Relaxed surfaces of GaTe (I4/mmm)

Miller indices refer to the conventional cell with roughly a = 4.2 Å, c = 11.2 Å. A slab's termination, or an adsorbate's site, needn't be the most stable one. Unless it was free, the lattice is the bulk crystal's, which may come from another functional.

A (103) slab (12 Ga and 12 Te atoms), relaxed in PBEsol with the first 10 atoms held:
24
Lattice="4.1531 0 0 -2.0766 8.4105 0 0 0 30.1351" pbc="T T F"
Ga 0 5.389 11.844
Ga 0 0.567 12.71
Te 2.077 4.034 13.441
Te 0 7.256 13.904
Ga 0 2.312 14.635
Ga 2.077 5.901 15.501
Te 2.077 0.957 16.231
Te 0 4.18 16.694
Ga 2.077 7.647 17.425
Ga 2.077 2.825 18.291
Te 0 2.17 7.568
Te 2.077 5.172 7.913
Ga 0 6.77 8.484
Ga 2.077 0.808 8.554
Ga 0 3.582 9.951
Te 2.077 7.123 10.741
Te 2.077 1.918 11.013
Te 0 6.296 19.122
Te 0 1.091 19.394
Ga 2.077 4.632 20.184
Ga 0 7.405 21.581
Ga 2.077 1.444 21.651
Te 0 3.041 22.222
Te 2.077 6.043 22.567

A (110) slab (10 Ga and 10 Te atoms), relaxed in PBEsol:
20
Lattice="5.8734 0 0 -2.9367 5.6504 0 0 0 26.0068" pbc="T T F"
Te 2.937 1.597 7.056
Te 0 4.053 7.056
Ga 0 1.31 7.358
Ga 2.937 4.341 7.358
Ga 2.937 1.294 9.922
Ga 0 4.356 9.922
Te 0 1.585 10.103
Te 2.937 4.066 10.103
Ga 0 1.305 13.003
Te 2.937 1.558 13.003
Te 0 4.093 13.003
Ga 2.937 4.345 13.003
Te 0 1.585 15.904
Te 2.937 4.066 15.904
Ga 2.937 1.294 16.084
Ga 0 4.356 16.084
Ga 0 1.31 18.649
Ga 2.937 4.341 18.649
Te 2.937 1.597 18.95
Te 0 4.053 18.95

A (211) slab (14 Ga and 14 Te atoms), relaxed in PBEsol with the first 10 atoms held:
28
Lattice="6.368 0 0 2.3051 8.3507 0 0 0 26.5795" pbc="T T F"
Ga 7.521 5.725 11.246
Ga 3.458 6.846 11.668
Te 5.924 8.046 12.119
Te 6.408 1.052 12.628
Ga 2.507 2.252 13.079
Ga 4.812 3.374 13.5
Te 7.279 4.574 13.951
Te 3.699 5.931 14.461
Ga 6.166 7.131 14.912
Ga 8.471 8.253 15.333
Te 6.599 3.096 6.941
Ga 2.388 4.534 7.939
Ga 4.98 4.962 8.091
Te 7.157 6.673 8.283
Te 3.774 7.931 8.943
Ga 6.288 1.782 9.319
Ga 3.877 0.813 9.626
Te 2.183 3.123 10.301
Te 5.051 4.52 10.801
Te 2.268 1.106 15.778
Te 5.136 2.503 16.279
Ga 3.442 4.813 16.953
Ga 7.399 3.845 17.261
Te 5.85 6.046 17.636
Te 2.467 7.304 18.296
Ga 2.339 0.665 18.489
Ga 4.931 1.092 18.641
Te 0.72 2.53 19.638

A (101) slab (8 Ga and 8 Te atoms), relaxed in PBEsol with the first 6 atoms held:
16
Lattice="4.1531 0 0 -2.0766 6.0199 0 0 0 28.7688" pbc="T T F"
Ga 2.077 1.936 11.987
Ga 2.077 4.374 12.883
Te 0 0.963 13.842
Te 0 3.913 14.926
Ga 2.077 0.503 15.885
Ga 2.077 2.941 16.782
Te 2.077 1.028 6.863
Ga 2.077 6.002 8.32
Ga 2.077 3.366 8.382
Te 0 2.337 9.895
Te 0 5.328 11.053
Te 2.077 5.569 17.716
Te 0 2.54 18.874
Ga 2.077 1.511 20.387
Ga 0 4.894 20.449
Te 2.077 3.849 21.906

A (107) slab (28 Ga and 28 Te atoms), relaxed in PBEsol with the first 20 atoms held:
56
Lattice="8.3062 0 0 -2.0766 15.5955 0 0 0 24.8732" pbc="T T F"
Ga 0 8.436 10.638
Ga 4.153 8.436 10.638
Ga 2.077 15.348 11.226
Ga 6.23 15.348 11.226
Te 2.077 6.599 11.644
Te 6.23 6.599 11.644
Te 0 13.314 11.724
Te 4.153 13.314 11.724
Ga 0 4.565 12.143
Ga 4.153 4.565 12.143
Ga 2.077 11.477 12.731
Ga 6.23 11.477 12.731
Te 2.077 2.728 13.149
Te 6.23 2.728 13.149
Te 0 9.443 13.229
Te 4.153 9.443 13.229
Ga 0 0.694 13.647
Ga 4.153 0.694 13.647
Ga 2.077 7.606 14.235
Ga 6.23 7.606 14.235
Te 0.003 1.821 6.817
Te 4.156 1.821 6.817
Te 0.018 13.383 7.152
Te 4.171 13.383 7.152
Ga 2.079 0.34 7.586
Ga 6.232 0.34 7.586
Te 2.08 4.938 7.887
Te 6.233 4.938 7.887
Ga 0.003 6.404 8.982
Ga 4.156 6.404 8.982
Ga 0.002 3.322 9.332
Ga 4.155 3.322 9.332
Ga 0 12.061 9.39
Ga 4.153 12.061 9.39
Te 2.075 10.316 9.507
Te 6.229 10.316 9.507
Te 2.077 1.159 10.08
Te 6.23 1.159 10.08
Te -0.001 14.883 14.793
Te 4.152 14.883 14.793
Te 0.001 5.726 15.367
Te 4.154 5.726 15.367
Ga 2.077 3.982 15.483
Ga 6.23 3.982 15.483
Ga 2.075 12.72 15.541
Ga 6.228 12.72 15.541
Ga 2.073 9.639 15.891
Ga 6.226 9.639 15.891
Te -0.003 11.105 16.987
Te 4.15 11.105 16.987
Ga 2.074 0.107 17.287
Ga 6.227 0.107 17.287
Te 2.058 2.659 17.722
Te 6.211 2.659 17.722
Te 2.074 14.221 18.056
Te 6.227 14.221 18.056
